Relaxed structures from a DFT study of interstitial N at the Frank partial of interstitial type in Si (Fd-3m)

They can include metastable forms and reference structures, such as a clean host or a free molecule. Learned potentials proposed many of the starting structures, and made any amorphous part.

The defect in the dipole's cell (NSi624, charge +1), relaxed in r2SCAN:
625
Lattice="20.0514 -20.3168 -0.0005 20.2121 20.3168 -0.0013 0 0 15.3992" pbc="T T T"
Si 25.358 -12.401 0.015
Si 25.371 -10.059 0.049
Si 18.643 -9.767 0.017
Si 14.125 -9.15 0.008
Si 20.889 -9.029 0.033
Si 14.137 -6.761 0.043
Si 25.594 -0.643 0.039
Si 25.568 6.797 0.043
Si 18.799 9.019 0.034
Si 25.582 9.19 0.004
Si 21.047 9.77 0.015
Si 14.331 12.399 0.02
Si 27.656 -9.535 0.09
Si 27.646 -7.155 0.102
Si 20.905 -6.684 0.066
Si 29.905 -6.571 0.117
Si 23.18 -6.017 0.08
Si 16.372 -5.894 0.062
Si 23.196 -3.657 0.107
Si 16.385 -3.516 0.108
Si 25.472 -3.009 0.118
Si 11.8 -2.808 0.118
Si 18.665 -2.739 0.112
Si 21.055 2.745 0.109
Si 23.335 3.526 0.098
Si 16.459 3.602 0.127
Si 23.339 5.91 0.056
Si 16.499 5.978 0.09
Si 9.779 6.556 0.123
Si 18.778 6.667 0.069
Si 12.043 7.139 0.11
Si 12.038 9.521 0.093
Si 14.32 10.055 0.053
Si 29.92 -4.171 0.162
Si 18.727 -0.368 0.174
Si 21.01 0.372 0.16
Si 14.171 2.893 0.157
Si 28.013 3.001 0.172
Si 9.76 4.16 0.171
Si 14.18 0.473 0.269
Si 11.917 -0.294 0.422
Si 28.47 0.602 0.62
Si 8.294 -1.336 1.476
Si 6.006 -1.135 1.603
Si 33.736 1.158 1.641
Si 31.47 1.423 1.583
Si 35.816 -1.947 1.748
Si 33.701 -1.106 1.684
Si 5.949 1.126 1.66
Si 3.838 1.953 1.747
Si 37.802 1.982 1.746
Si 22.074 18.35 1.74
Si 19.736 -19.147 1.76
Si 17.561 -15.993 1.848
Si 6.381 -4.761 1.845
Si 8.501 -3.63 1.843
Si 22.122 16.009 1.84
Si 19.925 19.158 1.761
Si 24.118 -16.065 1.873
Si 19.757 -15.204 1.862
Si 26.443 -13.257 1.94
Si 13.096 -13.18 1.886
Si 19.755 -12.873 1.902
Si 15.278 -12.217 1.899
Si 21.991 -12.149 1.919
Si 15.279 -9.861 1.931
Si 10.812 -9.557 1.901
Si 17.507 -9.013 1.947
Si 10.856 -7.181 1.893
Si 33.319 -4.732 1.907
Si 35.615 -4.248 1.874
Si 31.226 3.715 1.886
Si 6.363 4.735 1.898
Si 33.342 4.815 1.866
Si 28.846 7.247 1.907
Si 22.197 9.031 1.942
Si 28.887 9.62 1.903
Si 24.422 9.895 1.926
Si 17.701 12.154 1.919
Si 24.428 12.252 1.89
Si 19.935 12.883 1.898
Si 26.61 13.231 1.871
Si 13.245 13.257 1.944
Si 19.929 15.215 1.859
Si 28.74 -10.448 2.02
Si 22.011 -9.814 1.956
Si 24.288 -9.189 1.977
Si 30.995 -7.496 2.029
Si 24.308 -6.826 2.006
Si 17.523 -6.651 1.983
Si 26.592 -6.209 2.03
Si 12.979 -6.023 1.972
Si 19.787 -5.881 1.996
Si 12.969 -3.589 2.032
Si 19.821 -3.515 2.031
Si 22.115 -2.795 2.038
Si 15.231 -2.734 2.04
Si 22.241 -0.417 2.04
Si 24.581 0.325 2.03
Si 24.524 2.74 2.007
Si 19.899 3.526 2.029
Si 19.923 5.891 1.995
Si 26.724 6.093 1.983
Si 13.111 6.205 2.038
Si 22.185 6.667 1.977
Si 15.39 6.825 2.012
Si 8.696 7.49 2.033
Si 15.41 9.189 1.979
Si 17.684 9.818 1.956
Si 10.953 10.44 2.021
Si 26.623 -3.799 2.056
Si 28.902 -3.139 2.121
Si 17.585 0.421 2.104
Si 17.608 2.797 2.052
Si 10.795 3.154 2.13
Si 26.752 3.669 2.061
Si 13.074 3.798 2.073
Si 15.314 -0.34 2.165
Si 10.875 0.717 2.422
Si 28.954 -0.701 2.572
Si 8.822 -0.067 3.339
Si 30.956 0.108 3.439
Si 5.025 -1.923 3.55
Si 32.584 -1.582 3.647
Si 7.146 1.594 3.582
Si 34.675 1.954 3.602
Si 20.749 -18.345 3.692
Si 2.868 -1.159 3.656
Si 36.821 -1.143 3.677
Si 2.835 1.154 3.671
Si 36.82 1.17 3.673
Si 18.91 18.354 3.688
Si 20.83 -16.003 3.783
Si 23.048 -15.267 3.801
Si 16.481 -15.22 3.784
Si 23.08 -12.954 3.841
Si 16.439 -12.898 3.82
Si 18.651 -12.096 3.832
Si 11.958 -10.216 3.827
Si 9.706 -6.53 3.808
Si 5.175 -4.212 3.761
Si 9.725 -4.141 3.791
Si 32.246 -3.866 3.83
Si 7.446 3.878 3.819
Si 29.977 4.202 3.819
Si 34.527 4.245 3.783
Si 29.993 6.588 3.822
Si 32.131 7.738 3.812
Si 27.738 10.268 3.827
Si 21.048 12.112 3.827
Si 27.781 12.63 3.803
Si 23.259 12.924 3.811
Si 16.611 12.957 3.841
Si 23.219 15.245 3.771
Si 16.637 15.271 3.803
Si 18.853 16.011 3.78
Si 25.36 -12.398 3.866
Si 25.374 -10.055 3.899
Si 18.653 -9.755 3.868
Si 27.659 -9.527 3.94
Si 14.121 -9.155 3.859
Si 20.902 -9.01 3.884
Si 14.136 -6.764 3.893
Si 20.926 -6.659 3.918
Si 23.206 -5.974 3.933
Si 16.373 -5.894 3.912
Si 21.065 2.745 3.949
Si 23.347 3.517 3.932
Si 23.341 5.905 3.9
Si 16.5 5.978 3.938
Si 18.779 6.667 3.916
Si 25.562 6.811 3.901
Si 18.799 9.019 3.883
Si 25.578 9.2 3.859
Si 12.038 9.521 3.942
Si 21.047 9.77 3.863
Si 14.321 10.054 3.902
Si 14.333 12.398 3.869
Si 27.655 -7.145 3.953
Si 29.917 -6.556 3.968
Si 29.933 -4.154 4.014
Si 23.253 -3.597 3.965
Si 16.388 -3.514 3.956
Si 25.54 -2.889 3.99
Si 11.8 -2.808 3.967
Si 18.669 -2.737 3.958
Si 18.757 -0.366 4
Si 21.058 0.371 3.972
Si 14.172 2.893 4.005
Si 27.914 2.863 3.989
Si 16.459 3.602 3.974
Si 9.76 4.16 4.02
Si 9.779 6.556 3.973
Si 12.043 7.139 3.959
Si 25.566 -0.465 4.074
Si 14.179 0.472 4.115
Si 11.916 -0.295 4.27
Si 27.802 0.344 4.317
Si 8.289 -1.336 5.326
Si 31.431 1.385 5.402
Si 5.999 -1.135 5.456
Si 5.942 1.125 5.512
Si 33.708 1.154 5.507
Si 19.744 -19.149 5.619
Si 35.863 -1.95 5.623
Si 33.765 -1.107 5.575
Si 3.83 1.952 5.601
Si 37.813 1.982 5.612
Si 22.073 18.35 5.591
Si 19.923 19.157 5.613
Si 24.117 -16.066 5.724
Si 17.567 -15.993 5.704
Si 19.761 -15.204 5.715
Si 13.089 -13.191 5.733
Si 15.272 -12.222 5.748
Si 10.81 -9.561 5.75
Si 10.855 -7.184 5.742
Si 6.379 -4.758 5.697
Si 35.622 -4.248 5.728
Si 8.499 -3.629 5.693
Si 31.204 3.681 5.716
Si 6.362 4.734 5.747
Si 33.321 4.802 5.712
Si 28.886 9.61 5.75
Si 24.425 12.257 5.742
Si 19.936 12.883 5.749
Si 26.608 13.234 5.722
Si 19.929 15.214 5.71
Si 22.123 16.008 5.691
Si 26.443 -13.257 5.79
Si 19.758 -12.873 5.753
Si 21.992 -12.147 5.769
Si 15.277 -9.866 5.78
Si 22.012 -9.812 5.805
Si 24.288 -9.187 5.825
Si 17.506 -9.014 5.796
Si 17.521 -6.653 5.832
Si 12.979 -6.025 5.821
Si 19.784 -5.882 5.845
Si 33.327 -4.734 5.753
Si 19.923 5.89 5.842
Si 26.721 6.067 5.826
Si 22.184 6.664 5.822
Si 28.84 7.234 5.753
Si 22.196 9.029 5.79
Si 15.411 9.188 5.829
Si 17.686 9.817 5.806
Si 24.418 9.901 5.779
Si 17.703 12.153 5.769
Si 13.251 13.257 5.794
Si 28.742 -10.447 5.868
Si 31 -7.495 5.878
Si 24.309 -6.824 5.855
Si 26.589 -6.207 5.877
Si 26.626 -3.799 5.907
Si 12.969 -3.589 5.881
Si 19.818 -3.518 5.88
Si 22.106 -2.789 5.889
Si 15.232 -2.734 5.887
Si 22.145 -0.412 5.932
Si 17.596 0.42 5.936
Si 17.609 2.797 5.897
Si 24.481 2.751 5.88
Si 19.899 3.524 5.872
Si 26.732 3.63 5.895
Si 13.076 3.797 5.921
Si 13.112 6.204 5.886
Si 15.392 6.824 5.861
Si 8.696 7.49 5.883
Si 10.955 10.441 5.87
Si 28.9 -3.146 5.972
Si 15.322 -0.34 6.004
Si 24.41 0.353 5.965
Si 10.796 3.153 5.978
Si 28.824 -0.704 6.287
Si 10.877 0.717 6.269
Si 8.824 -0.067 7.186
Si 30.86 0.082 7.23
Si 5.017 -1.922 7.404
Si 7.149 1.594 7.428
Si 32.531 -1.583 7.472
Si 2.857 -1.16 7.513
Si 36.845 -1.142 7.55
Si 2.83 1.153 7.529
Si 36.809 1.171 7.53
Si 34.66 1.949 7.454
Si 20.742 -18.346 7.556
Si 20.831 -16.004 7.636
Si 16.473 -15.223 7.633
Si 5.174 -4.211 7.613
Si 9.725 -4.143 7.639
Si 34.517 4.24 7.629
Si 23.218 15.246 7.624
Si 18.854 16.01 7.633
Si 18.927 18.353 7.554
Si 23.048 -15.268 7.652
Si 23.079 -12.955 7.691
Si 16.435 -12.902 7.669
Si 25.359 -12.4 7.715
Si 18.647 -12.098 7.681
Si 11.956 -10.222 7.675
Si 25.373 -10.057 7.747
Si 18.65 -9.758 7.717
Si 14.118 -9.159 7.707
Si 20.899 -9.013 7.732
Si 14.134 -6.767 7.742
Si 9.705 -6.532 7.656
Si 32.245 -3.874 7.673
Si 7.447 3.878 7.668
Si 29.968 4.184 7.655
Si 29.99 6.574 7.665
Si 25.559 6.803 7.743
Si 32.126 7.732 7.658
Si 18.799 9.018 7.734
Si 25.577 9.193 7.705
Si 21.047 9.767 7.714
Si 27.737 10.263 7.674
Si 21.047 12.11 7.678
Si 14.335 12.396 7.719
Si 27.781 12.626 7.65
Si 23.257 12.925 7.665
Si 16.613 12.956 7.693
Si 16.639 15.27 7.655
Si 27.658 -9.53 7.788
Si 27.653 -7.148 7.798
Si 20.921 -6.662 7.766
Si 29.915 -6.563 7.816
Si 23.2 -5.977 7.781
Si 16.369 -5.897 7.76
Si 23.241 -3.601 7.812
Si 16.383 -3.518 7.805
Si 25.525 -2.892 7.833
Si 11.8 -2.808 7.815
Si 18.661 -2.739 7.807
Si 20.985 0.377 7.844
Si 21.04 2.75 7.806
Si 27.901 2.838 7.824
Si 23.315 3.535 7.794
Si 16.463 3.601 7.823
Si 23.33 5.915 7.755
Si 16.501 5.977 7.788
Si 9.78 6.554 7.821
Si 18.78 6.666 7.767
Si 12.044 7.137 7.808
Si 12.04 9.519 7.79
Si 14.323 10.052 7.752
Si 29.934 -4.165 7.857
Si 25.521 -0.468 7.924
Si 18.713 -0.367 7.862
Si 14.174 2.893 7.854
Si 9.761 4.159 7.869
Si 14.185 0.472 7.959
Si 11.921 -0.294 8.115
Si 27.773 0.315 8.114
Si 8.295 -1.336 9.173
Si 31.368 1.358 9.221
Si 6.006 -1.135 9.302
Si 33.655 1.151 9.344
Si 33.719 -1.11 9.407
Si 5.952 1.126 9.361
Si 3.841 1.952 9.448
Si 19.723 -19.149 9.48
Si 6.381 -4.761 9.545
Si 8.501 -3.63 9.542
Si 35.827 -1.945 9.468
Si 37.785 1.977 9.478
Si 22.121 16.01 9.544
Si 22.067 18.351 9.454
Si 19.915 19.157 9.484
Si 24.119 -16.066 9.573
Si 17.559 -15.996 9.554
Si 19.755 -15.207 9.564
Si 26.444 -13.259 9.638
Si 13.083 -13.198 9.579
Si 19.753 -12.876 9.602
Si 15.266 -12.227 9.596
Si 21.988 -12.151 9.618
Si 15.273 -9.87 9.629
Si 10.808 -9.564 9.597
Si 17.502 -9.019 9.645
Si 10.854 -7.186 9.59
Si 33.324 -4.737 9.599
Si 35.618 -4.247 9.577
Si 31.193 3.661 9.553
Si 6.364 4.733 9.597
Si 33.31 4.793 9.558
Si 28.838 7.227 9.595
Si 22.196 9.03 9.644
Si 28.885 9.605 9.596
Si 24.422 9.893 9.629
Si 17.701 12.153 9.623
Si 24.428 12.251 9.592
Si 19.935 12.882 9.601
Si 26.609 13.231 9.571
Si 13.249 13.254 9.643
Si 19.928 15.214 9.563
Si 28.742 -10.454 9.714
Si 22.008 -9.816 9.654
Si 24.284 -9.194 9.673
Si 31 -7.505 9.722
Si 24.302 -6.831 9.701
Si 17.516 -6.658 9.681
Si 26.582 -6.218 9.722
Si 12.977 -6.027 9.67
Si 19.778 -5.887 9.693
Si 26.612 -3.811 9.745
Si 12.966 -3.591 9.73
Si 19.807 -3.524 9.729
Si 22.092 -2.795 9.736
Si 15.228 -2.735 9.738
Si 24.465 2.75 9.725
Si 19.894 3.528 9.733
Si 26.717 3.627 9.723
Si 19.921 5.892 9.697
Si 26.717 6.063 9.669
Si 13.112 6.204 9.736
Si 22.183 6.667 9.681
Si 15.392 6.824 9.711
Si 8.697 7.486 9.73
Si 15.41 9.188 9.68
Si 17.685 9.817 9.657
Si 10.956 10.433 9.717
Si 28.885 -3.164 9.807
Si 22.105 -0.418 9.777
Si 17.572 0.421 9.798
Si 24.359 0.352 9.795
Si 17.604 2.797 9.753
Si 10.797 3.153 9.828
Si 13.077 3.797 9.771
Si 15.306 -0.34 9.861
Si 28.804 -0.725 10.09
Si 10.881 0.716 10.118
Si 8.828 -0.069 11.035
Si 30.817 0.07 11.074
Si 5.031 -1.924 11.252
Si 32.499 -1.585 11.319
Si 7.154 1.594 11.279
Si 34.584 1.932 11.318
Si 20.757 -18.345 11.395
Si 2.876 -1.159 11.36
Si 36.786 -1.144 11.412
Si 2.842 1.153 11.373
Si 36.752 1.169 11.389
Si 18.884 18.356 11.413
Si 20.831 -16.004 11.484
Si 23.048 -15.269 11.501
Si 16.464 -15.229 11.481
Si 23.078 -12.957 11.54
Si 16.428 -12.907 11.517
Si 18.642 -12.103 11.53
Si 11.955 -10.22 11.523
Si 9.706 -6.532 11.505
Si 5.177 -4.213 11.462
Si 9.726 -4.143 11.489
Si 32.236 -3.879 11.519
Si 7.448 3.878 11.518
Si 29.967 4.184 11.492
Si 34.506 4.231 11.475
Si 29.991 6.575 11.509
Si 32.125 7.733 11.504
Si 27.738 10.261 11.522
Si 21.048 12.111 11.528
Si 27.782 12.624 11.499
Si 23.259 12.923 11.512
Si 16.608 12.96 11.545
Si 23.22 15.244 11.472
Si 16.633 15.275 11.507
Si 18.848 16.012 11.484
Si 25.358 -12.404 11.563
Si 25.371 -10.063 11.595
Si 18.645 -9.763 11.566
Si 27.657 -9.543 11.634
Si 14.117 -9.159 11.556
Si 20.894 -9.019 11.581
Si 27.651 -7.166 11.637
Si 14.132 -6.768 11.591
Si 20.914 -6.669 11.615
Si 23.193 -5.987 11.627
Si 16.367 -5.899 11.61
Si 23.337 5.908 11.611
Si 16.499 5.978 11.64
Si 18.778 6.667 11.62
Si 25.568 6.79 11.598
Si 18.799 9.018 11.585
Si 25.582 9.185 11.558
Si 12.039 9.519 11.641
Si 21.046 9.77 11.566
Si 14.321 10.054 11.603
Si 14.331 12.399 11.571
Si 29.913 -6.584 11.66
Si 29.925 -4.19 11.683
Si 23.227 -3.613 11.657
Si 16.379 -3.519 11.656
Si 25.511 -2.909 11.671
Si 11.8 -2.809 11.666
Si 18.655 -2.742 11.657
Si 25.456 -0.483 11.734
Si 18.704 -0.369 11.715
Si 20.975 0.373 11.7
Si 21.048 2.746 11.663
Si 27.887 2.85 11.652
Si 14.171 2.893 11.706
Si 23.332 3.525 11.658
Si 16.459 3.602 11.677
Si 9.762 4.159 11.719
Si 9.78 6.555 11.672
Si 12.044 7.137 11.659
Si 27.688 0.337 11.848
Si 14.181 0.473 11.817
Si 11.918 -0.294 11.97
Si 8.298 -1.336 13.024
Si 31.249 1.34 13.098
Si 6.01 -1.135 13.153
Si 5.953 1.125 13.21
Si 33.562 1.152 13.22
Si 19.739 -19.149 13.312
Si 35.757 -1.931 13.34
Si 33.621 -1.106 13.293
Si 3.842 1.953 13.297
Si 37.804 1.979 13.297
Si 22.077 18.349 13.291
Si 19.928 19.158 13.315
Si 24.119 -16.065 13.423
Si 17.561 -15.996 13.398
Si 19.756 -15.206 13.412
Si 13.079 -13.197 13.427
Si 15.264 -12.228 13.445
Si 10.81 -9.562 13.447
Si 10.854 -7.184 13.44
Si 6.382 -4.761 13.395
Si 33.315 -4.732 13.45
Si 35.607 -4.241 13.428
Si 8.502 -3.63 13.392
Si 31.176 3.667 13.404
Si 6.364 4.734 13.447
Si 33.304 4.792 13.401
Si 28.847 7.228 13.446
Si 28.886 9.607 13.445
Si 24.429 12.252 13.44
Si 19.935 12.883 13.449
Si 26.611 13.231 13.42
Si 19.929 15.214 13.41
Si 22.123 16.008 13.391
Si 26.443 -13.258 13.489
Si 19.752 -12.876 13.45
Si 21.988 -12.153 13.467
Si 15.271 -9.871 13.478
Si 22.005 -9.82 13.503
Si 24.283 -9.202 13.521
Si 17.5 -9.021 13.494
Si 24.295 -6.841 13.548
Si 17.514 -6.66 13.531
Si 12.978 -6.025 13.52
Si 19.775 -5.892 13.544
Si 19.922 5.891 13.547
Si 26.732 6.049 13.528
Si 22.184 6.668 13.53
Si 22.197 9.031 13.493
Si 15.41 9.188 13.53
Si 17.684 9.817 13.507
Si 24.422 9.895 13.476
Si 17.702 12.153 13.47
Si 13.242 13.257 13.496
Si 28.74 -10.451 13.567
Si 30.994 -7.502 13.578
Si 26.583 -6.251 13.563
Si 26.59 -3.853 13.583
Si 12.968 -3.59 13.581
Si 19.801 -3.529 13.577
Si 28.886 -3.22 13.636
Si 22.086 -2.808 13.585
Si 15.23 -2.735 13.59
Si 22.101 -0.43 13.626
Si 24.356 0.321 13.645
Si 24.494 2.727 13.59
Si 17.604 2.797 13.604
Si 19.894 3.527 13.584
Si 26.761 3.6 13.599
Si 13.075 3.797 13.623
Si 13.111 6.204 13.587
Si 15.391 6.825 13.562
Si 8.696 7.488 13.582
Si 10.953 10.435 13.57
Si 15.311 -0.34 13.716
Si 17.581 0.421 13.657
Si 10.796 3.154 13.679
Si 28.437 -0.806 13.846
Si 10.879 0.718 13.971
Si 8.827 -0.068 14.887
Si 30.662 0.148 15.025
Si 5.027 -1.924 15.1
N 27.318 -0.376 15.127
Si 7.153 1.595 15.13
Si 34.642 1.953 15.111
Si 20.752 -18.344 15.24
Si 32.389 -1.57 15.216
Si 2.871 -1.159 15.206
Si 36.823 -1.141 15.231
Si 2.838 1.153 15.22
Si 36.795 1.173 15.207
Si 18.911 18.353 15.24
Si 20.831 -16.003 15.332
Si 16.468 -15.225 15.328
Si 5.176 -4.212 15.31
Si 9.726 -4.143 15.34
Si 34.51 4.242 15.318
Si 27.783 12.625 15.349
Si 23.221 15.245 15.321
Si 18.849 16.011 15.33
Si 23.048 -15.267 15.35
Si 23.078 -12.955 15.39
Si 16.43 -12.905 15.366
Si 18.642 -12.105 15.379
Si 11.964 -10.202 15.375
Si 9.707 -6.532 15.356
Si 32.23 -3.879 15.378
Si 7.447 3.879 15.369
Si 30.039 4.277 15.37
Si 30.016 6.638 15.372
Si 32.149 7.759 15.36
Si 27.74 10.261 15.372
Si 21.048 12.111 15.377
Si 23.259 12.924 15.361
Si 16.609 12.958 15.391
Si 16.633 15.273 15.351
